Relaxed structures from a DFT study of the aqueous cleavage of the Ge-Si bond of GeH2(SiH3)-SiH3 (a cluster model of SiGe) by acid hydrolysis with H3O⁺; 3 further explicit waters

They can include metastable forms and fragments. Learned potentials proposed many of the starting structures.

The reactants' complex (1 Ge, 17 H, 4 O and 2 Si atoms, charge +1, singlet), relaxed in B3LYP-D4 in a continuum of water:
24
pbc="F F F"
Si 2.162 -1.635 0.43
Ge 1.707 0.661 0.92
Si 1.57 1.966 -1.08
O -1.176 -1.744 1.867
O -1.849 2.017 0.214
O -0.998 -1.263 -2.327
O -2.173 -0.51 -0.163
H 3.477 -1.74 -0.256
H 2.216 -2.448 1.673
H 1.121 -2.198 -0.465
H 0.403 0.79 1.737
H 2.848 1.221 1.8
H 0.595 1.366 -2.029
H 1.155 3.364 -0.792
H 2.901 1.996 -1.742
H -0.732 -1.101 2.444
H -1.858 -2.156 2.422
H -1.773 -1.006 0.638
H -2.678 2.479 0.418
H -1.282 2.155 0.991
H -0.29 -0.65 -2.587
H -1.614 -1.268 -3.078
H -2.046 0.494 -0.016
H -1.688 -0.791 -1.018

The products' complex (1 Ge, 17 H, 4 O and 2 Si atoms, charge +1, singlet), relaxed in B3LYP-D4 in a continuum of water:
24
pbc="F F F"
Si 0.132 0.389 3.085
Ge 1.628 1.462 1.546
Si -0.245 -2.417 0.132
O -1.78 1.263 -0.418
O 0.719 1.659 -0.116
O -1.277 -0.113 -2.771
O 1.391 0.345 -2.194
H 0.488 0.86 4.446
H 0.288 -1.082 3.001
H -1.258 0.779 2.752
H 2.865 0.671 1.105
H 1.963 2.924 1.874
H -1.361 -1.553 0.588
H 1.023 -1.653 0.188
H -0.499 -2.855 -1.263
H -0.148 -3.605 1.015
H -2.137 0.664 0.256
H -1.733 0.727 -1.246
H -0.305 1.532 -0.145
H 0.487 0.081 -2.494
H -1.602 0.324 -3.575
H -1.574 -1.034 -2.849
H 1.856 -0.485 -2.005
H 1.079 1.113 -0.914
